Relaxed structures: C2/m Ni3Sn4(20-1) on R-3m Bi2Se3(0001)

2 cells of Ni3Sn4(20-1) on 4 of Bi2Se3(0001), with [010] along [1-210]; the film is strained by +4.4% and +2.6% in the plane and −1.8% along its normal. The learned potential PET-MAD placed the film on the substrate, for up to three pairs of terminations. DFT then relaxed up to 6 Å on each side of the interface, with the rest of the substrate held and the rest of the film rigid, and the same atoms of each slab alone.

The interface (24 Bi, 18 Ni, 36 Se and 24 Sn atoms), relaxed in r2SCAN+rVV10:
102
Lattice="4.1476 0 0 0 14.3676 0 0 0 53.76" pbc="T T F"
Se 0.008 0.007 6.914
Se 2.082 3.599 6.914
Se 0.008 7.191 6.914
Se 2.082 10.782 6.914
Bi 2.08 1.204 8.452
Bi 0.006 4.795 8.452
Bi 2.08 8.387 8.452
Bi 0.006 11.979 8.452
Se 0.005 2.398 10.389
Se 2.079 5.99 10.389
Se 0.005 9.582 10.389
Se 2.079 13.174 10.389
Bi 0 0 12.308
Bi 2.074 3.592 12.308
Bi 0 7.184 12.308
Bi 2.074 10.776 12.308
Se 2.074 1.197 13.867
Se 0 4.789 13.867
Se 2.074 8.381 13.867
Se 0 11.973 13.867
Se 0 2.395 16.613
Se 2.074 5.986 16.613
Se 0 9.578 16.613
Se 2.074 13.17 16.613
Bi 0 0 18.172
Bi 2.074 3.592 18.172
Bi 0 7.184 18.172
Bi 2.074 10.776 18.172
Se 2.074 1.197 20.108
Se 0 4.789 20.108
Se 2.074 8.381 20.108
Se 0 11.973 20.108
Bi 0 2.395 22.043
Bi 2.074 5.986 22.043
Bi 0 9.578 22.043
Bi 2.074 13.17 22.043
Se 0 0 23.602
Se 2.074 3.592 23.602
Se 0 7.184 23.602
Se 2.074 10.776 23.602
Se 2.074 1.197 26.348
Se 0 4.789 26.348
Se 2.074 8.381 26.348
Se 0 11.973 26.348
Bi 0 2.395 27.907
Bi 2.074 5.986 27.907
Bi 0 9.578 27.907
Bi 2.074 13.17 27.907
Se 0.097 0.034 29.876
Se 1.985 3.564 29.868
Se 4.049 7.218 29.875
Se 2.162 10.747 29.868
Bi 4.014 4.785 31.719
Bi 0.13 11.968 31.719
Bi 2.187 1.214 31.803
Bi 1.958 8.398 31.803
Se 0.199 2.491 33.421
Se 1.833 5.926 33.404
Se 3.945 9.675 33.422
Se 2.311 13.11 33.404
Sn 0.914 0.173 35.587
Sn 3.227 7.357 35.587
Ni 0.896 2.816 35.679
Ni 3.246 10 35.679
Ni 1.1 5.787 35.838
Ni 3.041 12.971 35.838
Sn 3.028 4.132 36.43
Sn 1.114 11.315 36.43
Ni 2.962 1.37 36.54
Ni 1.179 8.554 36.54
Sn 0.923 1.976 38.083
Sn 3.218 9.16 38.083
Sn 1.088 6.7 38.283
Sn 3.053 13.884 38.283
Sn 3.115 4.476 39.477
Sn 1.026 11.66 39.477
Ni 1.022 0.098 39.95
Ni 3.119 7.282 39.951
Ni 1.033 2.941 40.315
Ni 3.107 10.125 40.315
Ni 1.034 5.796 40.711
Ni 3.107 12.979 40.711
Sn 3.108 1.433 41.022
Sn 1.034 8.617 41.022
Sn 3.106 6.331 42.332
Sn 1.032 13.515 42.332
Sn 1.03 3.961 42.578
Sn 3.104 11.145 42.578
Sn 3.106 1.671 44.074
Sn 1.032 8.855 44.074
Ni 3.107 4.489 44.161
Ni 1.033 11.672 44.161
Ni 1.034 0.083 44.677
Ni 3.107 7.267 44.677
Ni 1.033 3.026 44.956
Ni 3.107 10.21 44.956
Sn 1.03 5.751 45.302
Sn 3.103 12.934 45.302
Sn 3.105 3.595 46.705
Sn 1.031 10.779 46.705
Sn 1.034 1.257 46.91
Sn 3.107 8.441 46.91

The strained slab of C2/m Ni3Sn4(20-1) alone (18 Ni and 24 Sn atoms), relaxed in r2SCAN+rVV10:
42
Lattice="4.1476 0 0 0 14.3676 0 0 0 25.6" pbc="T T F"
Sn 1.034 0.204 7.085
Sn 3.108 7.388 7.085
Ni 1.034 2.859 7.489
Ni 3.108 10.043 7.489
Ni 1.034 5.817 7.63
Ni 3.108 13.001 7.63
Sn 3.108 4.198 7.91
Sn 1.034 11.382 7.91
Ni 3.108 1.326 8.101
Ni 1.034 8.51 8.101
Sn 1.034 1.935 9.744
Sn 3.108 9.119 9.744
Sn 1.034 6.726 9.963
Sn 3.108 13.91 9.963
Sn 3.108 4.475 11.123
Sn 1.034 11.658 11.123
Ni 1.035 0.11 11.627
Ni 3.109 7.294 11.627
Ni 1.034 2.941 11.976
Ni 3.108 10.125 11.976
Ni 1.035 5.796 12.371
Ni 3.108 12.98 12.371
Sn 3.109 1.434 12.683
Sn 1.035 8.617 12.683
Sn 3.107 6.331 13.993
Sn 1.033 13.515 13.993
Sn 1.031 3.962 14.238
Sn 3.105 11.146 14.238
Sn 3.107 1.672 15.735
Sn 1.033 8.856 15.735
Ni 3.107 4.489 15.821
Ni 1.034 11.673 15.821
Ni 1.034 0.083 16.337
Ni 3.108 7.267 16.337
Ni 1.034 3.026 16.616
Ni 3.107 10.21 16.616
Sn 1.03 5.751 16.962
Sn 3.104 12.935 16.962
Sn 3.105 3.595 18.365
Sn 1.032 10.779 18.365
Sn 1.034 1.258 18.57
Sn 3.108 8.441 18.57

The interface (24 Bi, 18 Ni, 36 Se and 24 Sn atoms), relaxed in r2SCAN+rVV10:
102
Lattice="4.1476 0 0 0 14.3676 0 0 0 56" pbc="T T F"
Se 0.008 0.007 7.469
Se 2.082 3.599 7.469
Se 0.008 7.191 7.469
Se 2.082 10.782 7.469
Bi 2.08 1.204 9.008
Bi 0.006 4.795 9.008
Bi 2.08 8.387 9.008
Bi 0.006 11.979 9.008
Se 0.005 2.398 10.945
Se 2.079 5.99 10.945
Se 0.005 9.582 10.945
Se 2.079 13.174 10.945
Bi 0 0 12.864
Bi 2.074 3.592 12.864
Bi 0 7.184 12.864
Bi 2.074 10.776 12.864
Se 2.074 1.197 14.422
Se 0 4.789 14.422
Se 2.074 8.381 14.422
Se 0 11.973 14.422
Se 0 2.395 17.169
Se 2.074 5.986 17.169
Se 0 9.578 17.169
Se 2.074 13.17 17.169
Bi 0 0 18.728
Bi 2.074 3.592 18.728
Bi 0 7.184 18.728
Bi 2.074 10.776 18.728
Se 2.074 1.197 20.663
Se 0 4.789 20.663
Se 2.074 8.381 20.663
Se 0 11.973 20.663
Bi 0 2.395 22.599
Bi 2.074 5.986 22.599
Bi 0 9.578 22.599
Bi 2.074 13.17 22.599
Se 0 0 24.158
Se 2.074 3.592 24.158
Se 0 7.184 24.158
Se 2.074 10.776 24.158
Se 2.074 1.197 26.904
Se 0 4.789 26.904
Se 2.074 8.381 26.904
Se 0 11.973 26.904
Bi 0 2.395 28.463
Bi 2.074 5.986 28.463
Bi 0 9.578 28.463
Bi 2.074 13.17 28.463
Se 2.081 3.625 30.409
Se 4.143 7.177 30.403
Se 2.068 10.8 30.424
Se 0.005 14.343 30.378
Bi 2.086 1.195 32.27
Bi 0.008 4.82 32.294
Bi 2.063 8.399 32.338
Bi 4.143 11.96 32.335
Se 0.009 2.374 33.842
Se 2.084 6.034 33.905
Se 4.143 9.578 33.932
Se 2.068 13.21 33.913
Sn 3.921 4.23 36.248
Sn 1.879 11.301 36.205
Sn 1.859 6.752 37.385
Sn 3.943 13.876 37.356
Ni 1.855 3.992 37.786
Ni 3.948 11.173 37.759
Ni 1.862 1.107 38.025
Ni 3.939 8.323 38.036
Ni 3.931 5.621 38.508
Ni 1.871 12.743 38.493
Sn 3.934 2.587 38.72
Sn 1.868 9.798 38.754
Sn 1.861 5 40.106
Sn 3.942 12.186 40.099
Sn 1.865 0.174 40.366
Sn 3.938 7.377 40.382
Sn 3.937 2.484 41.693
Sn 1.863 9.667 41.693
Ni 1.864 6.842 42.002
Ni 3.938 14.026 42.002
Ni 1.864 3.985 42.4
Ni 3.938 11.168 42.4
Ni 1.865 1.13 42.795
Ni 3.939 8.314 42.795
Sn 3.939 5.492 43.107
Sn 1.865 12.676 43.107
Sn 3.937 0.608 44.41
Sn 1.863 7.791 44.41
Sn 1.86 2.989 44.665
Sn 3.934 10.172 44.665
Sn 3.935 5.338 46.127
Sn 1.862 12.521 46.127
Ni 3.937 2.411 46.24
Ni 1.863 9.595 46.24
Ni 1.862 6.841 46.737
Ni 3.936 14.025 46.737
Ni 1.863 3.951 47.023
Ni 3.937 11.134 47.023
Sn 1.862 1.226 47.37
Sn 3.936 8.41 47.37
Sn 3.94 3.615 48.62
Sn 1.866 10.799 48.62

The strained slab of C2/m Ni3Sn4(20-1) alone (18 Ni and 24 Sn atoms), relaxed in r2SCAN+rVV10:
42
Lattice="4.1476 0 0 0 14.3676 0 0 0 25.6" pbc="T T F"
Sn 3.943 4.242 6.571
Sn 1.869 11.427 6.571
Sn 1.869 6.712 7.831
Sn 3.943 13.895 7.83
Ni 1.869 4.011 8.154
Ni 3.943 11.194 8.154
Ni 1.869 1.126 8.44
Ni 3.943 8.31 8.441
Ni 3.943 5.568 8.927
Ni 1.869 12.751 8.928
Sn 3.943 2.635 9.087
Sn 1.869 9.819 9.087
Sn 1.869 4.989 10.514
Sn 3.943 12.173 10.514
Sn 1.869 0.18 10.778
Sn 3.943 7.364 10.778
Sn 3.942 2.479 12.091
Sn 1.869 9.662 12.091
Ni 1.87 6.837 12.401
Ni 3.943 14.021 12.401
Ni 1.87 3.98 12.798
Ni 3.944 11.164 12.798
Ni 1.87 1.125 13.194
Ni 3.944 8.309 13.194
Sn 3.944 5.487 13.505
Sn 1.871 12.671 13.505
Sn 3.942 0.603 14.809
Sn 1.868 7.786 14.809
Sn 1.865 2.984 15.063
Sn 3.939 10.168 15.063
Sn 3.941 5.333 16.526
Sn 1.867 12.516 16.526
Ni 3.942 2.406 16.639
Ni 1.869 9.59 16.639
Ni 1.867 6.836 17.136
Ni 3.941 14.02 17.136
Ni 1.868 3.946 17.421
Ni 3.942 11.13 17.421
Sn 1.867 1.221 17.768
Sn 3.941 8.405 17.768
Sn 3.945 3.61 19.019
Sn 1.871 10.794 19.019

The interface (24 Bi, 18 Ni, 36 Se and 24 Sn atoms), relaxed in r2SCAN+rVV10:
102
Lattice="4.1476 0 0 0 14.3676 0 0 0 53.76" pbc="T T F"
Se 0.008 0.007 6.663
Se 2.082 3.599 6.663
Se 0.008 7.191 6.663
Se 2.082 10.782 6.663
Bi 2.08 1.204 8.202
Bi 0.006 4.795 8.202
Bi 2.08 8.387 8.202
Bi 0.006 11.979 8.202
Se 0.005 2.398 10.139
Se 2.079 5.99 10.139
Se 0.005 9.582 10.139
Se 2.079 13.174 10.139
Bi 0 0 12.058
Bi 2.074 3.592 12.058
Bi 0 7.184 12.058
Bi 2.074 10.776 12.058
Se 2.074 1.197 13.617
Se 0 4.789 13.617
Se 2.074 8.381 13.617
Se 0 11.973 13.617
Se 0 2.395 16.363
Se 2.074 5.986 16.363
Se 0 9.578 16.363
Se 2.074 13.17 16.363
Bi 0 0 17.922
Bi 2.074 3.592 17.922
Bi 0 7.184 17.922
Bi 2.074 10.776 17.922
Se 2.074 1.197 19.857
Se 0 4.789 19.857
Se 2.074 8.381 19.857
Se 0 11.973 19.857
Bi 0 2.395 21.793
Bi 2.074 5.986 21.793
Bi 0 9.578 21.793
Bi 2.074 13.17 21.793
Se 0 0 23.352
Se 2.074 3.592 23.352
Se 0 7.184 23.352
Se 2.074 10.776 23.352
Se 2.074 1.197 26.098
Se 0 4.789 26.098
Se 2.074 8.381 26.098
Se 0 11.973 26.098
Bi 0 2.395 27.657
Bi 2.074 5.986 27.657
Bi 0 9.578 27.657
Bi 2.074 13.17 27.657
Se 2.096 3.588 29.595
Se 0.011 7.176 29.589
Se 2.046 10.773 29.595
Se 4.13 14.36 29.589
Bi 2.038 1.181 31.48
Bi 0.02 4.817 31.526
Bi 2.096 8.37 31.483
Bi 4.116 11.996 31.528
Se 4.124 2.405 33.066
Se 2.098 6.003 33.13
Se 0.008 9.591 33.072
Se 2.039 13.185 33.133
Sn 1.403 3.112 35.635
Sn 2.664 10.287 35.632
Sn 3.13 0.592 35.825
Sn 0.908 7.764 35.822
Sn 3.032 5.664 37.278
Sn 1.001 12.847 37.277
Ni 1.007 1.217 37.472
Ni 3.027 8.398 37.473
Ni 0.94 4.16 37.878
Ni 3.089 11.348 37.877
Ni 0.97 6.931 38.382
Ni 3.062 14.114 38.381
Sn 3.079 2.519 38.505
Sn 0.954 9.704 38.496
Sn 0.984 0.295 39.958
Sn 3.047 7.48 39.958
Sn 0.976 5.109 40.232
Sn 3.053 12.292 40.233
Sn 3.051 2.792 41.526
Sn 0.977 9.976 41.526
Ni 3.052 5.617 41.835
Ni 0.978 12.801 41.835
Ni 0.978 1.291 42.232
Ni 3.052 8.475 42.232
Ni 0.979 4.146 42.628
Ni 3.052 11.329 42.628
Sn 0.978 6.972 43.039
Sn 3.052 14.156 43.039
Sn 3.052 4.708 44.256
Sn 0.978 11.892 44.256
Sn 0.975 2.318 44.455
Sn 3.049 9.501 44.455
Ni 3.049 2.871 46.105
Ni 0.976 10.055 46.105
Sn 3.053 0.001 46.188
Sn 0.979 7.185 46.188
Ni 3.053 5.595 46.592
Ni 0.979 12.779 46.592
Ni 0.978 1.333 46.678
Ni 3.052 8.517 46.678
Sn 0.978 3.981 47.182
Sn 3.052 11.165 47.182

The strained slab of C2/m Ni3Sn4(20-1) alone (18 Ni and 24 Sn atoms), relaxed in r2SCAN+rVV10:
42
Lattice="4.1476 0 0 0 14.3676 0 0 0 25.6" pbc="T T F"
Sn 0.971 3.008 6.988
Sn 3.043 10.191 6.989
Sn 3.045 0.625 7.189
Sn 0.97 7.808 7.189
Sn 3.045 5.662 8.606
Sn 0.971 12.847 8.607
Ni 0.971 1.192 8.929
Ni 3.044 8.376 8.93
Ni 0.972 4.156 9.261
Ni 3.045 11.341 9.26
Sn 3.045 2.525 9.817
Ni 0.971 6.913 9.762
Sn 0.971 9.709 9.817
Ni 3.045 14.097 9.761
Sn 0.971 0.278 11.352
Sn 3.045 7.462 11.352
Sn 0.971 5.095 11.617
Sn 3.045 12.278 11.617
Sn 3.045 2.784 12.91
Sn 0.971 9.967 12.91
Ni 3.046 5.609 13.219
Ni 0.972 12.793 13.219
Ni 0.972 1.282 13.616
Ni 3.046 8.466 13.616
Ni 0.973 4.137 14.012
Ni 3.047 11.321 14.012
Sn 0.973 6.964 14.424
Sn 3.046 14.147 14.424
Sn 3.046 4.699 15.64
Sn 0.972 11.883 15.64
Sn 0.97 2.309 15.839
Sn 3.043 9.493 15.839
Ni 3.044 2.863 17.49
Ni 0.97 10.047 17.49
Sn 0.974 7.177 17.572
Sn 3.047 14.361 17.572
Ni 3.047 5.587 17.976
Ni 0.973 12.77 17.976
Ni 0.972 1.325 18.062
Ni 3.046 8.508 18.062
Sn 0.972 3.973 18.566
Sn 3.046 11.157 18.566
